Relaxed crystal structures

MnCoSi2 (P21), relaxed in PBEsol:
{"group": "P2_1", "cell": {"a": 4.446, "b": 4.385, "c": 4.45, "beta": 90.52}, "sites": [["Mn", "2a", 0.1053, 0.995, 0.3708], ["Co", "2a", 0.3915, 0.2199, 0.8622], ["Si", "2a", 0.0883, 0.5149, 0.1471], ["Si", "2a", 0.4126, 0.6984, 0.6564]]}

CaAu3Si (P4/nmm), relaxed in r2SCAN:
{"group": "P4/nmm", "origin": 2, "cell": {"a": 6.149, "c": 5.39}, "sites": [["Ca", "2a", 0.75, 0.25, 0], ["Au", "2c", 0.25, 0.25, 0.1565], ["Au", "4e", 0, 0, 0.5], ["Si", "2c", 0.25, 0.25, 0.723]]}

Ca2AuSi2 (C2/m), relaxed in r2SCAN:
{"group": "C2/m", "cell": {"a": 10.809, "b": 4.363, "c": 11.009, "beta": 120.81}, "sites": [["Ca", "4i", 0.0465, 0, 0.3396], ["Ca", "4i", 0.1952, 0, 0.1004], ["Au", "4i", 0.2498, 0, 0.6755], ["Si", "4i", 0.3761, 0, 0.4259], ["Si", "4i", 0.4942, 0, 0.1069]]}

Ca2AuSi2 (Immm), relaxed in r2SCAN:
{"group": "Immm", "cell": {"a": 4.136, "b": 5.605, "c": 9.214}, "sites": [["Ca", "4i", 0, 0, 0.2952], ["Au", "2b", 0, 0.5, 0.5], ["Si", "4g", 0, 0.2681, 0]]}

Ti10Si3As3 (P-62m), relaxed in r2SCAN:
{"group": "P-62m", "cell": {"a": 7.476, "c": 5.133}, "sites": [["Ti", "3f", 0.2544, 0, 0], ["Ti", "3g", 0.7485, 0, 0.5], ["Ti", "4h", "1/3", "2/3", 0.2463], ["Si", "3f", 0.6143, 0, 0], ["As", "3g", 0.39, 0, 0.5]]}
